Relaxed structures: Ir(001) on NaTaO3(010) (orthorhombic perovskite structure)

The metal film is strained to fit the substrate, and the learned potential PET-MAD placed it. DFT then relaxed the substrate's upper half and the film's two nearest planes, with the rest of the film rigid.

The interface (36 Ir, 16 Na, 48 O and 16 Ta atoms), relaxed in r2SCAN+rVV10:
116
Lattice="5.4348 5.5038 0 -5.4348 5.5038 0 0 0 35.1762" pbc="T T F"
Na -1.484 3.98 5.5
Na -1.484 9.484 5.5
O 0.295 2.871 5.948
O -3.243 5.152 5.887
O 2.192 5.152 5.887
O 0.295 8.375 5.948
Na -1.618 6.709 6.636
Na 3.817 6.709 6.636
Ta 1.242 4.029 6.962
Ta 1.242 9.533 6.962
O -2.585 2.97 7.484
O 2.85 2.97 7.484
O -0.201 5.275 7.498
O -0.201 10.779 7.498
O 1.143 3.884 9.1
O 1.143 9.388 9.1
O -3.809 6.637 9.267
O 1.625 6.637 9.267
Ta 0.058 0.085 9.435
Ta 0.058 5.589 9.435
Ta -2.64 2.81 9.454
Ta -2.64 8.314 9.454
O -1.131 1.579 9.598
O -1.131 7.083 9.598
O -1.525 4.309 9.819
O 3.91 4.309 9.819
O 2.32 2.685 11.369
Na -0.018 2.945 11.358
O -5.033 5.394 11.372
O 0.402 5.394 11.372
Na -2.691 5.666 11.366
Na 2.743 5.666 11.366
O 2.32 8.188 11.369
Na -0.018 8.449 11.358
O -1.141 1.59 13.015
O -1.576 4.342 13.015
O 3.858 4.342 13.015
O -1.141 7.094 13.015
Ta 0 0 13.304
Ta -2.717 2.752 13.304
Ta 2.717 2.752 13.304
Ta 0 5.504 13.304
O 1.141 3.911 13.585
O -3.86 6.667 13.631
O 1.579 6.667 13.619
O 1.137 9.418 13.586
Na 0.021 2.611 15.243
O -2.315 2.88 15.239
Na 2.7 5.314 15.24
O -0.403 5.567 15.234
Na 0.03 8.097 15.235
O -2.317 8.387 15.248
Na -2.729 5.304 15.251
O 5.032 5.565 15.258
O 1.196 3.95 16.812
O 1.175 9.46 16.798
O 1.595 6.684 16.938
O -3.847 6.675 17.008
Ta 0.093 5.47 17.148
Ta -5.356 5.462 17.161
Ta -2.667 8.17 17.173
Ta 2.767 8.175 17.174
O -1.085 7.149 17.324
O -1.101 1.619 17.365
O -1.561 4.376 17.48
O 3.828 4.407 17.544
O -2.964 3.016 19.093
O 2.552 2.956 19.136
O 0.136 5.361 19.102
O 0.131 10.735 19.161
Ta -1.458 4.252 19.588
Ta 3.891 4.295 19.617
Na 1.183 7.029 20.171
Na 1.186 1.51 20.277
O 2.905 5.528 20.414
O -0.512 3.091 20.602
O -2.377 5.445 20.582
Na -4.112 4.216 20.962
O -0.692 8.694 20.965
Na 1.153 4.397 21.135
Ir -0.888 8.423 22.878
Ir -0.825 1.291 23.718
Ir -2.644 3.118 23.722
Ir 0.981 3.104 23.744
Ir -0.825 4.927 23.713
Ir 2.879 4.885 23.727
Ir -2.632 6.797 23.708
Ir 0.959 6.817 23.699
Ir -4.537 4.888 23.759
Ir 0.986 1.271 25.646
Ir -0.832 3.117 25.645
Ir 2.819 3.108 25.633
Ir -2.654 4.955 25.617
Ir 1 4.962 25.599
Ir -0.825 6.795 25.63
Ir 2.789 6.779 25.636
Ir 4.603 4.939 25.688
Ir 0.969 8.611 25.654
Ir -0.829 1.278 27.662
Ir -2.641 3.112 27.662
Ir 0.982 3.112 27.662
Ir -4.452 4.947 27.662
Ir -0.829 4.947 27.662
Ir 2.794 4.947 27.662
Ir -2.641 6.781 27.662
Ir 0.982 6.781 27.662
Ir -0.829 8.616 27.662
Ir 0.983 1.277 29.579
Ir -0.829 3.112 29.579
Ir 2.794 3.112 29.579
Ir -2.641 4.947 29.579
Ir 0.982 4.947 29.579
Ir 4.606 4.947 29.579
Ir -0.829 6.781 29.579
Ir 2.794 6.781 29.579
Ir 0.982 8.616 29.579

The substrate's slab alone (16 Na, 48 O and 16 Ta atoms), relaxed in r2SCAN+rVV10:
80
Lattice="5.4348 5.5038 0 -5.4348 5.5038 0 0 0 35.1762" pbc="T T F"
Na -1.484 3.98 5.5
Na -1.484 9.484 5.5
O 0.295 2.871 5.948
O -3.243 5.152 5.887
O 2.192 5.152 5.887
O 0.295 8.375 5.948
Na -1.618 6.709 6.636
Na 3.817 6.709 6.636
Ta 1.242 4.029 6.962
Ta 1.242 9.533 6.962
O -2.585 2.97 7.484
O 2.85 2.97 7.484
O -0.201 5.275 7.498
O -0.201 10.779 7.498
O 1.143 3.884 9.1
O 1.143 9.388 9.1
O -3.809 6.637 9.267
O 1.625 6.637 9.267
Ta 0.058 0.085 9.435
Ta 0.058 5.589 9.435
Ta -2.64 2.81 9.454
Ta -2.64 8.314 9.454
O -1.131 1.579 9.598
O -1.131 7.083 9.598
O -1.525 4.309 9.819
O 3.91 4.309 9.819
O 2.32 2.685 11.369
Na -0.018 2.945 11.358
O -5.033 5.394 11.372
O 0.402 5.394 11.372
Na -2.691 5.666 11.366
Na 2.743 5.666 11.366
O 2.32 8.188 11.369
Na -0.018 8.449 11.358
O -1.141 1.59 13.015
O -1.576 4.342 13.015
O 3.858 4.342 13.015
O -1.141 7.094 13.015
Ta 0 0 13.304
Ta -2.717 2.752 13.304
Ta 2.717 2.752 13.304
Ta 0 5.504 13.304
O 1.136 3.907 13.575
O -3.856 6.662 13.617
O 1.58 6.663 13.617
O 1.137 9.411 13.577
Na 0.023 2.593 15.24
O -2.321 2.875 15.239
O -0.4 5.562 15.236
O 5.035 5.561 15.24
Na 0.026 8.1 15.241
O -2.317 8.377 15.233
Na -2.735 5.314 15.256
Na 2.701 5.312 15.255
O 1.192 3.95 16.783
O 1.19 9.454 16.8
O -3.856 6.678 17.006
O 1.584 6.682 17.012
Ta -5.366 5.45 17.159
Ta 0.078 5.449 17.152
Ta -2.664 8.17 17.169
Ta 2.771 8.179 17.176
O -1.1 1.62 17.335
O -1.099 7.119 17.324
O -1.569 4.37 17.515
O 3.855 4.371 17.512
O -2.912 2.985 19.122
O 2.512 2.97 19.103
O 0.14 5.29 19.119
O 0.115 10.798 19.13
Ta -1.446 4.219 19.649
Ta 3.933 4.234 19.648
Na 1.143 1.525 19.995
Na 1.171 6.991 20
O 2.957 5.394 20.643
O -0.498 3.097 20.727
O -2.398 5.376 20.66
O -0.556 8.616 20.728
Na 1.261 9.727 20.992
Na 1.235 4.256 21.238

The substrate's slab alone (16 Na, 48 O and 16 Ta atoms), relaxed in r2SCAN+rVV10:
80
Lattice="5.4348 5.5038 0 -5.4348 5.5038 0 0 0 35.1762" pbc="T T F"
Na -1.484 3.98 5.5
Na -1.484 9.484 5.5
O 0.295 2.871 5.948
O -3.243 5.152 5.887
O 2.192 5.152 5.887
O 0.295 8.375 5.948
Na -1.618 6.709 6.636
Na 3.817 6.709 6.636
Ta 1.242 4.029 6.962
Ta 1.242 9.533 6.962
O -2.585 2.97 7.484
O 2.85 2.97 7.484
O -0.201 5.275 7.498
O -0.201 10.779 7.498
O 1.143 3.884 9.1
O 1.143 9.388 9.1
O -3.809 6.637 9.267
O 1.625 6.637 9.267
Ta 0.058 0.085 9.435
Ta 0.058 5.589 9.435
Ta -2.64 2.81 9.454
Ta -2.64 8.314 9.454
O -1.131 1.579 9.598
O -1.131 7.083 9.598
O -1.525 4.309 9.819
O 3.91 4.309 9.819
O 2.32 2.685 11.369
Na -0.018 2.945 11.358
O -5.033 5.394 11.372
O 0.402 5.394 11.372
Na -2.691 5.666 11.366
Na 2.743 5.666 11.366
O 2.32 8.188 11.369
Na -0.018 8.449 11.358
O -1.141 1.59 13.015
O -1.576 4.342 13.015
O 3.858 4.342 13.015
O -1.141 7.094 13.015
Ta 0 0 13.304
Ta -2.717 2.752 13.304
Ta 2.717 2.752 13.304
Ta 0 5.504 13.304
O 1.136 3.907 13.576
O -3.855 6.663 13.619
O 1.58 6.663 13.619
O 1.136 9.411 13.576
Na 0.026 2.592 15.24
O -2.318 2.873 15.237
O -0.4 5.564 15.239
O 5.035 5.564 15.239
Na 0.026 8.096 15.24
O -2.318 8.377 15.237
Na -2.734 5.311 15.255
Na 2.701 5.311 15.255
O 1.189 3.949 16.792
O 1.189 9.453 16.792
O -3.852 6.68 17.009
O 1.583 6.68 17.009
Ta -5.359 5.447 17.156
Ta 0.076 5.447 17.156
Ta -2.66 8.173 17.174
Ta 2.775 8.173 17.174
O -1.094 1.623 17.334
O -1.094 7.126 17.334
O -1.579 4.377 17.511
O 3.856 4.377 17.511
O -2.918 2.98 19.11
O 2.517 2.98 19.11
O 0.124 5.295 19.126
O 0.124 10.799 19.126
Ta -1.483 4.235 19.648
Ta 3.952 4.235 19.648
Na 1.088 1.558 19.97
Na 1.088 7.062 19.97
O -0.531 3.116 20.726
O -2.435 5.391 20.659
O 2.999 5.391 20.659
O -0.531 8.62 20.726
Na -4.212 4.291 21.133
Na 1.223 4.291 21.133

The strained film alone (36 Ir atoms), relaxed in r2SCAN+rVV10:
36
Lattice="5.4348 5.5038 0 -5.4348 5.5038 0 0 0 35.1762" pbc="T T F"
Ir -0.668 1.849 23.211
Ir -2.48 3.684 23.211
Ir 1.143 3.684 23.211
Ir -4.292 5.518 23.211
Ir -0.668 5.518 23.211
Ir 2.955 5.518 23.211
Ir -2.48 7.353 23.211
Ir 1.143 7.353 23.211
Ir -0.668 9.188 23.211
Ir 1.144 1.85 25.131
Ir -0.668 3.684 25.131
Ir 2.955 3.684 25.131
Ir -2.479 5.519 25.131
Ir 1.144 5.519 25.131
Ir 4.767 5.519 25.131
Ir -0.668 7.353 25.131
Ir 2.955 7.353 25.131
Ir 1.144 9.188 25.131
Ir -0.668 1.85 27.158
Ir -2.479 3.685 27.158
Ir 1.144 3.685 27.158
Ir -4.291 5.519 27.158
Ir -0.668 5.519 27.158
Ir 2.955 5.519 27.158
Ir -2.479 7.354 27.158
Ir 1.144 7.354 27.158
Ir -0.668 9.188 27.158
Ir 1.144 1.85 29.075
Ir -0.668 3.685 29.075
Ir 2.955 3.685 29.075
Ir -2.479 5.519 29.075
Ir 1.144 5.519 29.075
Ir 4.767 5.519 29.075
Ir -0.668 7.354 29.075
Ir 2.955 7.354 29.075
Ir 1.144 9.188 29.075
